Relaxed surfaces of GdIn13Se20Te (P1)

Miller indices refer to the conventional cell with roughly a = 10.6 Å, b = 10.7 Å, c = 9.8 Å, alpha = 89.5°, beta = 90.5°, gamma = 120.9°. A slab's termination, or an adsorbate's site, needn't be the most stable one. Unless it was free, the lattice is the bulk crystal's, which may come from another functional.

A (001) slab (2 Gd, 26 In, 40 Se and 2 Te atoms, net moment 14 μB), relaxed in r2SCAN+rVV10 with the first 28 atoms held:
70
Lattice="10.5388 0 0 5.1622 9.276 0 0 0 31.954" pbc="T T F"
In 5.227 3.077 13.114
In 8.975 4.317 13.054
In 5.969 7.056 13.098
In 8.243 0.542 13.236
In 1.497 1.829 13.186
In 12.673 5.737 13.175
In 9.763 8.426 13.259
Se 4.456 5.262 14.378
Se 8.274 6.548 14.357
Se 5.212 9.21 14.396
Se 3.773 1.284 14.509
Se 11.215 3.948 14.5
Se 12.058 7.901 14.523
Se 7.459 2.653 14.553
Se 5.937 6.981 17.401
Te 1.456 1.687 17.54
Se 12.722 5.773 17.59
Se 5.274 3.014 17.719
Se 9.013 4.414 17.701
Se 9.764 8.357 17.697
Se 8.224 0.374 17.837
In 4.487 5.27 18.743
In 8.124 6.617 18.766
In 11.33 3.98 18.94
In 3.816 1.223 19.02
In 7.58 2.613 18.986
In 11.942 7.796 19.115
Gd 5.163 8.951 19.335
Se 5.907 7.142 7.664
Te 1.433 1.861 7.774
Se 12.676 5.944 7.864
Se 5.258 3.179 8.04
Se 8.974 4.563 8.021
Se 9.727 8.512 8.009
Se 8.16 0.534 8.141
In 4.442 5.449 9.011
In 8.075 6.776 9.066
In 11.311 4.138 9.225
In 3.77 1.389 9.304
In 7.556 2.763 9.335
In 11.902 7.946 9.44
Gd 5.129 9.135 9.582
Se 14.399 6.991 11.128
Se 10.766 5.777 11.229
Se 7.525 8.32 11.161
Se 3.092 3.019 11.282
Se 6.865 4.405 11.282
Se 6.084 0.409 11.365
Se 9.794 1.96 11.394
Se 3.889 6.815 20.852
Se 7.578 8.149 20.867
Se 3.153 2.852 21.001
Se 6.911 4.213 20.969
Se 10.796 5.591 20.952
Se 6.127 0.218 21.068
Se 9.845 1.783 21.118
In 5.276 2.896 22.818
In 9.031 4.128 22.762
In 6.02 6.881 22.798
In 8.301 0.352 22.945
In 1.55 1.645 22.9
In 12.722 5.541 22.896
In 9.816 8.249 22.982
Se 4.519 5.087 24.079
Se 8.32 6.362 24.052
Se 5.27 9.026 24.109
Se 3.821 1.109 24.223
Se 7.507 2.467 24.248
Se 11.271 3.756 24.222
Se 12.111 7.712 24.233
